Relaxed structures: Pt3Pd on amorphous ZrO2

The learned potential PET-MAD made the oxide and the electrode by melting and quenching. DFT then relaxed the atoms toward forces of 0.1 eV/Å.

A periodic stack of oxide and electrode (O84Pd20Pt61Zr42), relaxed in r2SCAN:
207
Lattice="10.5 0 0 0 10.5 0 0 0 26.6939" pbc="T T T"
Zr 2.572 2.309 0.318
Zr 4.986 4.76 0.292
Zr 1.985 7.306 0.252
Zr 9.591 10.162 0.332
Zr 7.555 2.379 0.571
Zr 9.66 5.278 0.71
O 0.649 8.895 0.754
O 0.702 0.971 1.141
O 3.451 5.95 1.137
O 3.162 8.581 1.228
O 5.826 9.235 1.201
O 3.429 0.743 1.339
O 1.247 3.507 1.328
O 0.826 6.113 1.379
O 9.035 3.574 1.526
O 6.05 6.685 1.489
O 6.019 1.335 1.631
O 6.358 3.98 1.728
O 8.66 0.999 1.859
O 3.804 3.438 1.894
O 8.51 8.951 1.864
Zr 1.869 10.047 2.153
O 8.797 6.231 2.36
Zr 2.351 4.792 2.591
Zr 4.51 7.863 2.61
Zr 10.367 2.271 2.664
Zr 7.086 10.224 2.686
Zr 6.969 5.615 3.027
Zr 5.426 2.637 3.204
O 0.552 8.906 3.429
Zr 9.238 7.918 3.546
O 1.419 1.133 3.609
O 2.804 6.738 3.586
O 0.621 4.177 3.686
O 3.195 9.365 3.67
O 5.228 6.355 3.834
O 5.752 9.014 3.768
O 6.871 1.346 3.982
O 6.484 4.067 4.311
O 3.36 4.26 4.408
O 9.583 1.703 4.506
O 7.661 6.927 4.545
O 8.178 9.481 4.546
O 4.267 1.653 4.567
O -0.001 6.843 4.836
Zr 1.721 7.938 4.857
Zr 3.985 10.178 5.411
Zr 4.111 5.958 5.51
Zr 0.808 1.021 5.599
Zr 0.376 4.908 5.573
Zr 7.903 0.875 5.726
O 8.992 4.622 5.687
Zr 6.498 8.239 5.696
O 4.216 8.128 5.784
O 1.731 9.639 5.843
Zr 3.402 2.897 5.987
O 1.334 3.043 6.049
O 5.97 10.256 6.044
O 2.158 6.169 6.183
Zr 7.14 4.556 6.313
O 4.846 4.158 6.55
O 5.931 6.364 6.477
O 2.918 1.029 6.587
O 7.321 2.575 6.601
O 9.739 0.444 6.707
Pt 7.69 8.626 8.345
Pd 2.431 6.211 8.526
Pd 2.479 0.777 8.646
Pt 10.303 0.817 8.647
Pt 5.121 6.201 8.631
Pd 10.341 8.664 8.612
Pd 5.057 8.812 8.612
Pt 7.674 0.739 8.741
Pd 7.716 3.382 8.717
Pd 2.406 3.515 8.693
Pt 5.016 3.508 8.687
Pd 10.335 3.475 8.682
Pt 7.775 6.051 8.692
Pt 10.337 6.063 8.69
Pt 5.108 0.906 8.761
Pt 1.192 7.462 10.73
Pt 3.792 7.492 10.697
Pt 1.172 10.087 10.732
Pt 1.149 2.201 10.82
Pt 3.78 2.261 10.836
Pt 1.174 4.851 10.838
Pt 3.8 4.904 10.794
Pt 6.432 7.481 10.762
Pt 9.061 7.467 10.774
Pt 3.776 10.112 10.772
Pt 6.422 10.088 10.809
Pt 9.054 10.074 10.805
Pt 6.402 2.221 10.882
Pt 9.041 2.19 10.876
Pd 6.42 4.847 10.853
Pt 9.044 4.819 10.863
Pt 7.755 7.548 13.087
Pt 2.489 7.556 13.06
Pt 5.127 7.552 13.063
Pt 10.377 7.558 13.107
Pt 2.472 10.185 13.067
Pt 5.124 10.18 13.069
Pd 7.748 10.189 13.11
Pt 10.354 10.188 13.092
Pt 2.482 2.321 13.164
Pt 5.099 2.323 13.201
Pt 7.727 2.329 13.182
Pt 10.362 2.322 13.185
Pt 2.48 4.937 13.195
Pt 5.106 4.946 13.164
Pt 7.764 4.938 13.18
Pd 10.377 4.938 13.227
Pd 3.809 7.703 15.327
Pt 6.448 7.713 15.342
Pd 3.801 10.312 15.307
Pt 6.447 10.328 15.329
Pd 6.429 5.101 15.43
Pt 1.191 7.711 15.379
Pt 9.068 7.739 15.373
Pt 1.171 10.336 15.351
Pt 9.053 10.375 15.407
Pd 1.169 2.466 15.483
Pt 3.783 2.459 15.485
Pt 6.42 2.471 15.475
Pt 9.052 2.5 15.469
Pt 3.793 5.099 15.488
Pt 9.088 5.118 15.521
Pt 1.194 5.101 15.592
Pt 5.191 0.483 17.474
Pt 2.479 0.393 17.588
Pt 2.505 8.238 17.603
Pt 5.161 8.232 17.582
Pt 10.382 0.141 17.716
Pd 7.752 0.211 17.73
Pt 7.733 2.862 17.739
Pt 5.15 5.633 17.705
Pt 7.747 8.071 17.651
Pt 10.397 8.059 17.701
Pd 10.341 2.763 17.833
Pt 2.491 3 17.803
Pd 5.119 3.034 17.823
Pt 7.708 5.466 17.765
Pt 10.325 5.433 17.905
Pd 2.535 5.628 17.921
Pd 3.959 9.82 19.304
Pd 9.042 9.177 19.698
O 10.252 5.719 20.071
Zr 2.048 1.39 20.233
O 2.978 6.334 20.197
O 7.037 0.369 20.302
O 2.305 9.887 20.494
O 0.104 1.753 20.601
O 8.607 3.36 20.628
O 2.054 3.539 20.554
O 5.103 4.019 20.763
O 6.834 6.245 20.793
O 5.029 8.957 21.003
Zr 8.558 1.332 21.076
Zr 0.095 3.953 21.117
Zr 3.041 8.098 21.203
Zr 6.974 4.367 21.384
Zr 3.443 4.793 21.421
O 3.573 1.422 21.608
O 8.431 8.311 21.64
Zr 9.997 6.978 21.689
Zr 5.518 0.475 21.757
O 1.095 8.198 21.85
Zr 6.4 7.731 21.984
O 6.844 2.137 22.11
O 1.173 5.511 22.361
O 8.922 5.382 22.545
O 4.371 6.692 22.543
O 9.055 0.502 22.881
O 6.591 9.675 22.946
O 0.277 3.196 22.98
O 3.234 8.935 23.107
O 1.38 0.699 23.26
O 3.096 3.825 23.271
O 6.437 4.56 23.351
O 5 1.339 23.627
Zr 3.026 1.803 23.713
O 10 7.895 23.724
Zr 1.21 9.215 23.703
O 7.227 7.296 23.949
Zr 8.444 9.192 23.869
O 8.455 2.977 24.074
Zr 6.479 2.642 24.189
Zr 1.341 4.627 24.185
Zr 10.102 1.736 24.321
Zr 3.924 7.455 24.447
Zr 8.114 5.304 24.459
O 10.252 10.144 24.996
O 1.45 2.685 25.178
O 2.51 6.017 25.196
O 2.198 8.431 25.262
O 10.102 4.957 25.353
O 3.254 0.81 25.54
O 5.065 8.875 25.463
O 5.283 6.316 25.657
O 6.412 1.304 25.832
O 6.924 3.948 25.893
O 7.979 9.244 25.88
O 4.087 3.327 25.975
O 9.118 1.578 26.149
O 8.193 6.339 26.334
Zr 6.63 7.758 26.453
Zr 4.894 0.138 26.569

A periodic stack of oxide and electrode (O84Pd20Pt61Zr42), relaxed in r2SCAN:
207
Lattice="10.5 0 0 0 10.5 0 0 0 27.0582" pbc="T T T"
O 10.203 8.532 0.185
Zr 3.853 0.154 0.332
Zr 7.875 2.114 0.427
Zr 6.616 8.731 0.354
O 10.395 5.489 0.587
Zr 3.484 3.607 0.755
O 7.131 0.135 0.916
O 5.566 6.905 0.864
O 7.269 4.17 1.129
O 1.629 2.939 1.206
O 1.983 0.128 1.252
O 9.618 2.873 1.406
Zr 9.474 6.983 1.406
O 2.305 7.793 1.52
O 4.801 9.316 1.641
O 4.383 1.776 1.654
O 10.105 0.275 1.931
O 7.87 8.405 1.993
O 3.762 5.024 2.169
Zr 4.08 7.457 2.263
O 7.498 1.898 2.649
Zr 1.363 9.208 2.635
Zr 0.696 2.037 2.743
Zr 8.208 10.268 2.651
Zr 8.29 3.877 2.962
O 10.347 7.942 3.044
O 8.721 5.931 3.118
Zr 5.309 1.323 3.51
O 2.984 8.762 3.76
O 6.477 10.151 3.778
O 2.256 2.897 3.938
O 10.004 3.194 3.938
O 5.355 3.218 4.094
O 4.752 6.695 4.055
O 1.06 0.321 4.151
Zr 3.924 4.758 4.232
O 8.928 9.685 4.575
Zr 9.159 7.293 4.678
O 3.817 0.788 4.786
O 2.233 5.606 4.792
O 7.773 3.941 4.938
O 7.332 7.688 5.525
Zr 3.287 9.41 5.607
O 6.448 1.342 5.678
Zr 2.264 2.09 5.743
O 9.874 5.788 5.788
O 0.46 8.159 5.763
Zr 7.092 9.914 5.76
O 5.335 5.113 5.888
Zr 9.655 3.639 6.001
Zr 10.451 10.214 5.986
O 5.216 9.175 6.086
O 0.038 1.765 6.159
Zr 6.215 3.273 6.175
Zr 5.381 7.054 6.176
O 3.875 3.144 6.342
Zr 1.408 6.293 6.388
O 3.285 7.482 6.421
O 2.016 0.104 6.684
O 1.114 4.095 6.663
O 8.713 10.019 7.035
O 8.103 3.099 7.262
Pt 3.869 3.34 8.45
Pt 2.294 1.036 8.725
Pt 4.952 1.052 8.821
Pd 7.621 1.349 8.848
Pd 1.116 3.644 8.759
Pt 6.364 6.931 8.786
Pt 10.249 1.2 8.945
Pd 8.986 6.563 9.05
Pd 8.836 9.269 9.042
Pt 8.663 3.918 9.102
Pt 3.89 6.114 9.209
Pt 1.178 6.329 9.181
Pd 1.004 9.051 9.161
Pt 6.013 4.457 9.288
Pt 6.235 9.443 9.329
Pt 3.69 9.257 9.417
Pt 2.126 2.394 10.947
Pt 4.712 2.642 10.883
Pt 7.358 2.689 11.146
Pt 2.482 4.962 11.114
Pt 7.567 0.081 11.229
Pd 10.024 2.53 11.242
Pt 10.283 5.112 11.249
Pt 7.64 5.311 11.191
Pt 2.436 7.64 11.228
Pt 5.051 7.732 11.169
Pt 7.691 7.931 11.162
Pt 10.298 7.773 11.282
Pt 2.323 10.305 11.327
Pt 10.18 10.408 11.274
Pd 3.897 1.245 13.058
Pt 3.9 3.863 13.106
Pt 6.476 1.362 13.239
Pt 3.927 9.109 13.218
Pt 1.283 3.801 13.306
Pt 6.495 3.994 13.26
Pt 3.892 6.453 13.27
Pd 6.522 6.597 13.259
Pt 6.535 9.22 13.264
Pt 1.253 1.183 13.361
Pd 1.265 6.4 13.419
Pt 9.11 1.262 13.473
Pt 9.14 3.901 13.485
Pt 9.142 6.526 13.473
Pt 1.287 9.012 13.497
Pt 9.162 9.144 13.498
Pt 5.514 0.035 15.322
Pt 2.907 2.592 15.372
Pd 5.525 2.658 15.365
Pt 5.489 5.282 15.373
Pt 5.542 7.904 15.405
Pt 2.893 10.444 15.357
Pd 2.861 5.184 15.483
Pt 2.912 7.778 15.524
Pt 0.301 2.584 15.575
Pt 8.16 2.643 15.648
Pt 8.123 5.263 15.647
Pd 0.241 10.421 15.619
Pd 0.273 5.18 15.706
Pt 0.291 7.782 15.72
Pt 8.169 7.868 15.673
Pt 8.127 10.489 15.655
Pt 4.437 1.329 17.461
Pd 4.382 3.908 17.524
Pt 4.447 9.21 17.52
Pt 1.77 1.324 17.554
Pt 4.438 6.542 17.558
Pt 1.791 9.182 17.639
Pt 7.013 1.357 17.718
Pt 9.679 1.292 17.76
Pd 1.779 3.909 17.756
Pt 7.012 3.957 17.758
Pt 1.812 6.574 17.828
Pt 7.076 6.592 17.821
Pt 7.073 9.248 17.795
Pd 9.653 3.922 17.938
Pt 9.68 6.543 17.898
Pd 9.706 9.167 17.932
Pd 3.081 0.07 19.431
Pd 5.59 7.932 19.627
Pd 5.552 5.1 19.673
O 2.025 6.67 19.884
Zr 8.368 0.251 20.048
O 8.862 2.25 20.428
Zr 0.657 5.314 20.453
O 1.451 3.387 20.611
O 10.474 0.378 20.809
O 6.652 0.95 21.019
O 3.474 1.475 21.024
O 9.556 6.247 21.028
O 4.153 9.056 20.963
O 5.363 3.417 21.138
O 8.667 9.006 21.051
Zr 7.312 3.046 21.507
O 4.35 5.716 21.502
Zr 3.087 7.308 21.497
Zr 0.179 2.203 21.761
Zr 3.392 3.426 21.823
Zr 4.849 0.302 21.94
Zr 8.181 7.172 22.108
O 1.806 5.443 22.206
O 9.455 3.676 22.337
O 7.198 5.123 22.306
O 1.406 8.299 22.33
Zr 10.346 9.662 22.422
O 6.2 7.624 22.656
O 1.594 0.157 23.219
O 9.472 0.955 23.17
O 1.771 2.863 23.16
O 4.296 1.901 23.359
Zr 5.483 5.798 23.368
O 8.922 8.58 23.416
O 6.454 10.418 23.427
O 7.254 2.531 23.482
O 3.991 9.658 23.599
O 3.416 7.073 23.668
O 3.996 4.37 23.803
O 8.731 6.303 24.048
Zr 8.674 4.291 24.111
Zr 2.162 8.746 24.244
Zr 1.976 5.322 24.32
Zr 5.678 8.79 24.375
Zr 7.994 0.639 24.529
Zr 2.408 1.449 24.501
O 0.168 4.52 24.734
O 6.614 4.591 24.799
Zr 5.368 2.868 24.881
O 1.039 7.074 24.919
O 0.115 9.488 24.875
O 5.719 6.876 25.188
Zr 9.484 7.794 25.282
O 7.561 9.152 25.516
O 6.666 1.692 25.845
O 0.953 1.827 25.847
O 2.4 10.087 25.854
O 8.776 3.442 25.994
O 3.847 1.846 26.051
O 2.315 4.423 26.212
O 5.047 9.494 26.187
O 9.081 0.815 26.336
O 5.025 4.083 26.604
Zr 0.282 3.753 26.727
Zr 0.394 10.477 26.737
Zr 6.479 5.513 26.751
O 8.085 6.914 26.828

A periodic stack of oxide and electrode (O84Pd20Pt61Zr42), relaxed in r2SCAN:
207
Lattice="10.5 0 0 0 10.5 0 0 0 26.8762" pbc="T T T"
Zr 1.471 5.011 0.022
Zr 3.425 7.869 0.034
O 0.281 0.084 0.264
Zr 7.39 2.154 0.265
Zr 1.602 1.632 0.543
O 5.569 1.159 0.741
O 4.558 6.185 0.699
O 8.116 0.246 0.824
O 5.876 3.725 0.844
O 10.387 5.438 1.338
O 2.103 6.598 1.26
O 6.372 8.64 1.319
O 1.987 3.542 1.513
O 7.369 6.13 1.479
O 9.095 8.437 1.637
Zr 4.266 2.924 1.675
O 3.072 0.832 1.807
O 8.318 2.616 2.116
Zr 8.691 4.7 2.099
O 3.766 8.403 2.093
Zr 4.959 10.113 2.103
Zr 9.678 10.434 2.073
O 0.597 1.392 2.476
Zr 0.297 7.2 2.456
Zr 7.335 7.662 2.91
O 0.766 9.202 2.948
O 3.745 4.486 3.045
Zr 3.727 6.556 2.959
O 5.168 1.86 3.135
O 9.139 6.493 3.32
Zr 2.003 0.348 3.619
O 10.1 3.78 3.582
O 6.386 9.514 3.572
Zr 1.589 3.938 3.662
O 1.654 6.177 3.745
O 5.734 6.528 3.653
O 8.726 0.362 3.834
O 7.534 4.252 4.112
O 3.851 10.153 4.055
Zr 8.578 2.402 4.223
O 2.624 2.288 4.257
O 3.5 7.506 4.901
Zr 4.753 2.308 5.036
O 7.663 7.802 5.074
O 6.815 1.591 5.284
Zr 6.514 5.47 5.255
Zr 7.215 10.064 5.28
O 1.626 10.334 5.616
O 9.893 1.96 5.721
O 1.644 4.535 5.657
O 5.118 4.177 5.751
Zr 2.027 6.561 5.984
Zr 3.748 9.421 5.994
O 0.151 7.167 6.15
O 4.126 0.997 6.37
O 8.977 9.67 6.384
O 5.707 9.336 6.521
Zr 0.04 0.43 6.685
Zr 8.85 7.544 6.724
O 7.734 5.818 6.843
O 2.638 8.2 7.197
Pt 1.297 3.434 7.284
Pt 3.45 4.997 7.908
Pd 3.558 2.074 8.039
Pt 5.68 9.433 8.764
Pt 5.853 1.493 8.948
Pt 5.321 6.712 8.945
Pt 10.46 1.742 9.041
Pt 7.801 5.548 9.039
Pd 5.579 4.035 9.062
Pt 3.205 8.451 9.148
Pt 10.226 4.346 9.218
Pd 10.439 9.432 9.238
Pt 8.136 0.303 9.277
Pt 8.021 2.904 9.264
Pt 7.917 8.194 9.331
Pd 2.205 0.412 9.555
Pt 10.069 6.864 9.632
Pt 2.104 6.12 9.718
Pd 2.204 3.328 9.763
Pt 6.225 9.735 11.317
Pt 6.348 7.118 11.383
Pt 6.146 1.879 11.508
Pt 6.173 4.534 11.52
Pt 8.749 4.736 11.456
Pt 3.705 7.206 11.54
Pt 3.635 9.806 11.45
Pt 3.558 1.924 11.554
Pt 3.583 4.584 11.623
Pt 8.852 9.738 11.591
Pt 8.782 1.944 11.657
Pt 0.891 2.02 11.708
Pt 0.878 4.689 11.724
Pt 0.96 7.356 11.728
Pt 0.966 9.914 11.691
Pt 7.413 5.914 13.613
Pt 4.793 8.538 13.606
Pt 7.39 8.536 13.588
Pd 4.704 0.647 13.672
Pt 7.321 0.66 13.724
Pt 4.715 3.282 13.691
Pd 7.351 3.284 13.696
Pd 4.794 5.917 13.697
Pt 9.997 6.028 13.704
Pt 10.009 8.645 13.717
Pt 2.088 0.764 13.814
Pt 2.081 3.385 13.821
Pd 9.966 3.413 13.795
Pd 2.159 5.994 13.78
Pt 2.176 8.63 13.761
Pt 9.956 0.797 13.857
Pt 5.95 2.033 15.842
Pd 5.962 4.658 15.792
Pt 8.58 4.735 15.816
Pt 3.362 7.308 15.822
Pt 5.996 7.292 15.803
Pd 8.596 7.348 15.785
Pt 0.723 7.359 15.848
Pt 5.927 9.913 15.836
Pt 3.268 2.1 15.891
Pd 3.321 4.711 15.877
Pt 3.27 9.946 15.877
Pd 8.52 9.98 15.914
Pt 8.545 2.11 15.966
Pd 0.731 4.773 15.966
Pt 0.642 10.037 15.997
Pt 0.676 2.178 16.113
Pt 4.578 0.753 17.812
Pt 4.556 3.439 17.904
Pt 9.804 8.571 17.916
Pd 7.175 3.566 17.992
Pt 9.761 3.662 18.023
Pt 1.938 8.566 17.956
Pt 4.576 8.579 18.007
Pd 7.186 8.56 18.002
Pd 9.712 0.839 18.076
Pt 5.762 6.06 18.134
Pd 1.92 0.758 18.191
Pt 1.868 3.513 18.226
Pd 3.188 6.124 18.212
Pt 8.442 6.081 18.171
Pt 0.582 6.165 18.355
O 7.399 9.877 19.712
O 7.122 2.295 19.783
Zr 5.897 0.703 20.002
O 4.972 5.766 20.099
O 2.224 3.97 20.354
O 0.731 6.326 20.429
Zr 4.205 3.917 20.607
Zr 5.043 7.702 20.848
O 7.122 7.438 20.862
O 10.351 9.388 20.929
O 4.397 1.917 20.973
O 10.314 2.534 21.084
O 4.967 9.74 21.211
O 9.024 4.722 21.304
Zr 8.378 9.082 21.328
Zr 8.201 2.754 21.398
Zr 0.569 4.519 21.515
Zr 1.242 7.96 21.655
O 2.15 9.963 21.688
O 8.686 0.702 21.801
O 6.5 4.191 21.84
O 3.27 7.374 21.841
Zr 0.355 0.712 21.939
Zr 7.635 5.945 22.21
O 9.297 7.352 22.316
Zr 3.706 0.552 22.399
O 6.431 1.478 22.542
O 3.922 4.359 22.628
O 1.986 1.761 22.681
O 5.628 6.952 22.826
O 1.311 6.098 22.941
O 7.389 9.285 23.093
O 8.17 2.955 23.498
O 0.443 3.685 23.528
Zr 5.745 3.264 23.585
Zr 3.428 6.089 23.572
O 0.864 8.531 23.58
O 10.102 0.427 23.826
Zr 7.889 0.808 23.939
O 4.059 2.105 23.985
O 8.514 5.589 24.03
O 4.462 10.031 24.026
Zr 10.091 6.978 24.244
Zr 5.819 8.489 24.268
Zr 2.117 2.844 24.446
O 5.713 4.809 24.835
Zr 9.374 3.781 25.009
O 4.094 7.391 24.96
O 2.644 4.837 25.129
O 6.292 2.036 25.224
Zr 0.684 9.781 25.278
O 2.09 0.831 25.382
O 6.807 10.051 25.402
O 9.428 8.503 25.475
O 0.02 5.567 25.616
Zr 4.595 0.88 25.725
O 8.794 1.858 25.66
O 6.754 7.401 25.748
O 0.743 3.101 26.11
O 1.659 8.226 26.09
O 3.465 2.446 26.606
Zr 6.214 5.514 26.676
O 8.194 4.184 26.751
Zr 7.805 8.889 26.784
O 4.251 9.676 26.795

A periodic stack of oxide and electrode (O84Pd20Pt61Zr42), relaxed in r2SCAN:
207
Lattice="10.5 0 0 0 10.5 0 0 0 26.8335" pbc="T T T"
Zr 2.572 3.832 -0.002
O 4.207 2.751 0.196
O 2.22 0.693 0.545
Zr 6.591 5.944 0.504
Zr 3.316 7.673 0.53
Zr 8.426 9.373 0.456
O 4.57 9.31 0.617
Zr 9.494 4.311 0.68
O 8.18 2.549 0.908
O 0.745 2.969 0.972
Zr 6.117 2.541 1.2
O 1.645 8.617 1.167
O 10.103 0.282 1.261
O 0.384 5.525 1.276
O 6.972 8.038 1.264
O 4.832 6.578 1.44
O 9.495 8.116 1.586
O 5.038 1.011 1.869
O 5.909 4.446 1.938
O 8.115 5.571 1.981
O 7.544 10.43 1.961
O 2.893 4.16 2.089
Zr 0.704 7.131 2.413
Zr 5.618 9.615 2.408
Zr 1.644 10.413 2.409
Zr 8.903 1.448 2.714
O 2.829 7.112 2.766
O 9.474 3.496 2.918
Zr 4.099 5.449 2.977
Zr 1.183 3.334 3.115
Zr 8.045 7.514 3.087
O 7.005 2.327 3.297
O 3.534 9.751 3.273
O 2.711 1.792 3.35
O 0.354 1.237 3.482
Zr 7.388 4.339 3.584
O 5.95 8.026 3.71
O 1.302 5.238 3.843
O 1.092 8.956 3.784
O 9.874 7.02 3.895
O 5.341 4.481 4.303
O 5.856 0.154 4.391
O 7.59 6.077 4.574
O 8.251 8.895 4.557
Zr 3.828 0.859 4.721
Zr 2.891 8.128 4.689
O 8.806 1.289 4.862
O 3.559 6.093 5.023
O 0.877 3.197 5.296
Zr 6.916 1.577 5.521
Zr 0.314 1.229 5.632
O 2.178 0.435 5.711
O 7.419 3.735 5.716
Zr 9.894 8.061 5.697
Zr 6.374 8.615 5.677
Zr 1.287 5.259 5.829
O 4.305 9.037 5.757
O 4.865 2.347 5.875
O 1.404 7.384 5.895
Zr 4.732 4.744 6.209
O 9.869 5.783 6.274
O 10.21 9.931 6.441
Zr 7.913 5.554 6.644
O 5.857 6.527 6.566
O 8.12 7.692 6.73
O 6.865 10.351 6.72
O 2.853 4.466 6.938
Pt 5.123 2.055 8.11
Pd 2.502 2.174 8.236
Pd 7.769 2.47 8.234
Pd 10.401 2.479 8.326
Pd 5.292 9.881 8.383
Pt 2.68 9.989 8.456
Pt 0.092 10.163 8.463
Pd 7.949 10.285 8.538
Pt 5.533 7.162 8.632
Pt 2.902 7.378 8.787
Pd 8.179 7.542 8.831
Pt 5.675 4.548 8.891
Pt 0.307 7.547 8.902
Pt 2.968 4.684 9.005
Pt 0.332 4.918 9.223
Pt 8.265 4.851 9.291
Pd 6.382 1.432 10.322
Pt 3.781 1.346 10.363
Pt 9.03 1.562 10.407
Pt 1.179 1.513 10.462
Pt 4.011 9.155 10.648
Pt 6.627 9.183 10.699
Pt 1.35 9.341 10.73
Pt 9.223 9.37 10.755
Pt 4.192 6.452 10.937
Pt 6.814 6.503 11.012
Pt 1.567 6.629 11.117
Pt 9.427 6.681 11.131
Pd 4.305 3.774 11.187
Pt 1.682 3.955 11.358
Pd 6.964 3.774 11.45
Pd 9.579 3.904 11.576
Pt 5.047 0.497 12.475
Pd 7.666 0.719 12.501
Pd 2.439 0.649 12.643
Pt 10.294 0.822 12.627
Pt 5.276 8.294 12.866
Pt 2.643 8.393 12.944
Pd 7.916 8.523 12.981
Pd 0.044 8.559 12.991
Pd 5.473 5.572 13.162
Pt 2.859 5.718 13.306
Pt 8.117 5.736 13.297
Pt 0.231 5.796 13.404
Pt 5.612 2.871 13.522
Pt 2.965 3.084 13.524
Pt 8.24 2.978 13.89
Pt 0.393 3.077 13.92
Pd 6.316 0.075 14.725
Pt 3.714 10.2 14.77
Pt 1.026 10.465 14.813
Pt 8.913 0.448 14.906
Pt 6.568 7.443 15.04
Pt 9.167 7.584 15.14
Pt 3.956 7.47 15.158
Pt 1.299 7.596 15.242
Pt 6.84 4.718 15.434
Pt 4.193 4.806 15.489
Pt 4.31 2.139 15.628
Pt 1.569 4.834 15.675
Pt 9.465 4.832 15.667
Pd 1.639 2.075 16.278
Pt 8.286 2.554 16.591
Pt 7.634 9.302 16.586
Pt 5.009 9.177 16.926
Pt 2.325 9.367 16.94
Pt 10.175 9.616 16.937
Pt 5.519 6.429 17.346
Pt 6.197 1.108 17.353
Pt 10.338 6.843 17.435
Pd 2.73 6.621 17.46
Pt 5.709 3.715 17.557
Pt 3.583 0.92 17.849
Pt 2.967 3.857 17.78
Pt 8.127 4.939 17.945
Pt 10.104 1.526 17.992
Pt 0.254 4.222 17.982
Pt 7.77 7.556 18.4
Pt 7.965 10.23 18.893
Pd 0.712 8.685 19.025
Pd 4.566 2.677 19.583
O 0.866 0.513 19.855
O 7.791 5.518 20.007
Zr 5.714 5.561 20.002
O 0.447 4.246 20.091
O 4.087 9.234 20.334
Zr 2.832 0.384 20.525
O 3.684 5.674 20.61
O 1.696 7.637 20.567
Zr 2.355 4.148 20.809
O 7.69 0.361 20.864
Zr 9.757 1.076 21.026
O 8.476 2.79 21.022
O 5.799 3.785 21.041
O 5.682 7.324 20.976
O 2.998 2.311 21.083
Zr 9.255 4.694 21.094
Zr 6.058 9.481 21.159
O 5.236 0.789 21.55
Zr 3.57 7.576 21.501
Zr 6.71 2.136 21.891
O 9.72 6.511 21.932
Zr 0.366 8.115 21.999
O 2.095 9.945 22.127
O 9.82 9.873 22.156
O 0.315 2.187 22.327
O 1.926 4.591 22.712
O 7.199 8.949 22.819
O 4.591 8.843 22.922
O 2.045 7.576 23.088
O 9.254 4.342 23.183
O 4.427 6.286 23.369
O 7.976 1.167 23.469
O 6.405 3.088 23.732
O 7.121 6.139 23.695
Zr 0.551 3.468 23.825
O 9.891 8.028 24.035
Zr 8.721 9.753 23.973
Zr 5.971 7.813 24.068
Zr 2.59 9.617 24.062
Zr 9.169 6.139 24.26
Zr 5.541 4.779 24.44
Zr 2.575 6.116 24.511
O 3.895 0.353 24.784
O 0.604 5.422 24.774
O 0.913 10.41 24.883
O 3.65 4.386 24.971
Zr 7.66 2.212 25.241
O 3.09 8.041 25.34
O 1.656 2.638 25.363
O 7.515 8.704 25.396
O 9.613 2.953 25.573
O 5.556 6.573 25.727
O 8.922 0.367 25.788
O 6.539 4.051 26.186
O 8.593 5.728 26.21
Zr 0.39 1.212 26.331
O 6.255 1.256 26.304
O 2.6 5.887 26.637
Zr 4.164 0.71 26.677
